Relaxed surfaces of NiGa (Pm-3m)

Miller indices refer to the conventional cell with roughly a = 2.9 Å. A slab's termination, or an adsorbate's site, needn't be the most stable one. Unless it was free, the lattice is the bulk crystal's, which may come from another functional.

A (110) slab (4 Ga and 4 Ni atoms), relaxed in RPBE:
8
Lattice="2.9452 0 0 0 4.1652 0 0 0 20.2277" pbc="T T F"
Ga 1.473 2.083 6.83
Ni 0 0 7.077
Ga 1.473 0 9.035
Ni 0 2.083 9.147
Ni 0 0 11.081
Ga 1.473 2.083 11.193
Ni 0 2.083 13.15
Ga 1.473 0 13.398

A (110) slab with CO added as an adsorbate (1 C, 8 Ga, 8 Ni and 1 O atoms), relaxed in RPBE with the first 8 atoms held:
18
Lattice="2.9452 4.1652 0 -2.9452 4.1652 0 0 0 20.2277" pbc="T T F"
Ga -1.473 2.083 5.58
Ga 1.473 2.083 5.58
Ni 0 0 5.827
Ni 0 4.165 5.827
Ga -1.473 4.165 7.785
Ga 1.473 4.165 7.785
Ni 0 2.083 7.897
Ni 0 6.248 7.897
Ni 0 4.219 9.819
Ni 0 8.276 9.824
Ga -1.396 2.082 10
Ga 1.396 2.082 10
Ni 0 6.245 11.855
Ga -1.47 4.16 12.094
Ga 1.47 4.16 12.094
Ni -0.001 2.074 12.406
C 0.001 2.071 14.188
O 0.002 2.07 15.345

A (110) slab with CO added as an adsorbate (1 C, 8 Ga, 8 Ni and 1 O atoms), relaxed in RPBE with the first 8 atoms held:
18
Lattice="2.9452 4.1652 0 -2.9452 4.1652 0 0 0 20.2277" pbc="T T F"
Ga -1.473 2.083 5.58
Ga 1.473 2.083 5.58
Ni 0 0 5.827
Ni 0 4.165 5.827
Ga -1.473 4.165 7.785
Ga 1.473 4.165 7.785
Ni 0 2.083 7.897
Ni 0 6.248 7.897
Ni -0.003 0.011 9.923
Ga -1.473 2.096 9.947
Ga 1.473 2.092 9.932
Ni 0.003 4.176 9.923
Ni 0.22 2.106 12.136
Ga -1.473 3.958 12.074
Ga 1.473 4.416 12.076
Ni -0.22 6.271 12.136
C 1.473 2.107 13.597
O 1.473 2.109 14.776

A (110) slab (8 Ga and 8 Ni atoms), relaxed in RPBE with the first 8 atoms held:
16
Lattice="2.9452 4.1652 0 -2.9452 4.1652 0 0 0 20.2277" pbc="T T F"
Ga -1.473 2.083 5.58
Ga 1.473 2.083 5.58
Ni 0 0 5.827
Ni 0 4.165 5.827
Ga -1.473 4.165 7.785
Ga 1.473 4.165 7.785
Ni 0 2.083 7.897
Ni 0 6.248 7.897
Ni 0 4.168 9.833
Ni 0 8.326 9.834
Ga -1.467 2.082 9.97
Ga 1.467 2.082 9.97
Ni -0.001 2.082 11.942
Ni 0 6.247 11.924
Ga -1.472 4.165 12.182
Ga 1.473 4.164 12.182
